Relaxed surfaces of Bi2TeSe2 (R3m)

Miller indices refer to the conventional cell with roughly a = 4.2 Å, c = 28.8 Å. A slab's termination, or an adsorbate's site, needn't be the most stable one. Unless it was free, the lattice is the bulk crystal's, which may come from another functional.

A (0001) slab (4 Bi, 4 Se and 2 Te atoms), relaxed in r2SCAN+rVV10 with the first 4 atoms held:
10
Lattice="4.2233 0 0 -2.1116 3.6575 0 0 0 31.5737" pbc="T T F"
Bi 0 0 12.536
Te 2.112 1.219 14.323
Se 0 2.438 17.251
Bi 0 0 18.771
Se 0 0 7.246
Bi 2.112 1.219 8.749
Se 0 2.438 10.65
Se 2.112 1.219 20.662
Bi 0 2.438 22.554
Te 0 0 24.343

A (11-20) slab (12 Bi, 12 Se and 6 Te atoms), relaxed in r2SCAN+rVV10:
30
Lattice="7.315 0 0 2.4383 10.0212 0 0 0 25.0182" pbc="T T F"
Te 4.727 1.502 6.943
Bi 9.566 9.912 7.239
Se 2.531 4.692 7.302
Se 4.896 8.009 7.256
Bi 7.581 6.117 7.389
Bi 3.862 6.247 9.115
Se 8.584 8.091 9.086
Bi 5.948 9.929 9.059
Te 1.082 1.671 9.184
Se 6.258 4.7 9.286
Te 4.802 1.781 11.401
Se 2.399 4.699 11.536
Se 4.856 8.131 11.485
Bi 7.253 0.06 11.584
Bi 7.332 6.209 11.636
Bi 3.596 0.06 13.434
Bi 3.674 6.209 13.383
Se 6.057 4.699 13.482
Se 8.514 8.131 13.533
Te 1.145 1.781 13.618
Se 2.6 4.7 15.732
Te 4.739 1.671 15.834
Bi 7.519 6.247 15.903
Se 4.927 8.091 15.932
Bi 9.606 9.929 15.959
Bi 3.924 6.117 17.629
Se 6.188 4.692 17.717
Se 8.553 8.009 17.762
Bi 5.909 9.912 17.78
Te 1.069 1.502 18.075

A (0 1 -1 11) slab (12 Bi, 12 Se and 6 Te atoms), relaxed in r2SCAN+rVV10 with the first 13 atoms held:
30
Lattice="4.2233 0 0 2.1116 16.7413 0 0 0 28.1691" pbc="T T F"
Se 4.223 8.928 11.609
Bi 2.112 10.814 12.096
Te 4.223 3.268 12.182
Se 4.223 12.909 12.863
Bi 2.112 15.034 13.67
Se 2.112 5.998 13.798
Bi 4.223 7.884 14.286
Te 2.112 0.338 14.371
Se 2.112 9.979 15.052
Bi 4.223 12.104 15.859
Se 4.223 3.068 15.987
Bi 2.112 4.954 16.475
Te 2.112 14.15 16.56
Se 4.223 14.707 7.311
Bi 2.112 16.653 7.98
Se 2.112 1.909 8.542
Bi 4.223 4.393 9.415
Se 2.112 11.707 9.388
Bi 4.223 13.588 9.804
Te 2.112 6.338 9.882
Se 2.112 15.791 10.587
Bi 2.112 1.265 11.388
Se 4.223 7.072 17.371
Se 2.112 0.184 18.063
Bi 2.112 9.302 18.168
Bi 4.223 1.887 18.506
Te 4.223 11.336 18.803
Se 2.112 4.186 19.358
Bi 4.223 6.137 19.961
Te 2.112 8.229 20.906

A (01-18) slab (12 Bi, 12 Se and 6 Te atoms), relaxed in r2SCAN+rVV10 with the first 10 atoms held:
30
Lattice="4.2233 0 0 0 13.9839 0 0 0 29.0172" pbc="T T F"
Se 0 12.601 12.472
Bi 2.112 0.557 12.658
Se 0 2.746 13.088
Bi 2.112 4.971 13.552
Te 0 7.101 13.924
Se 2.112 10.05 15.093
Bi 0 11.99 15.279
Se 2.112 0.195 15.709
Bi 0 2.42 16.173
Te 2.112 4.55 16.545
Se 0 3.621 7.319
Bi 2.112 5.642 7.666
Se 0 7.716 7.897
Bi 2.112 10.311 8.278
Te 0 12.303 8.439
Se 2.112 1.031 9.843
Bi 0 2.954 9.973
Se 2.112 5.248 10.374
Bi 0 7.578 10.789
Te 2.112 9.692 11.189
Se 0 7.417 17.699
Bi 2.112 9.34 17.985
Se 0 11.572 18.471
Bi 2.112 13.956 18.851
Te 0 2.065 19.207
Se 2.112 4.888 20.21
Bi 0 6.647 20.367
Se 2.112 9.04 20.876
Bi 0 11.12 21.169
Te 2.112 13.311 21.742
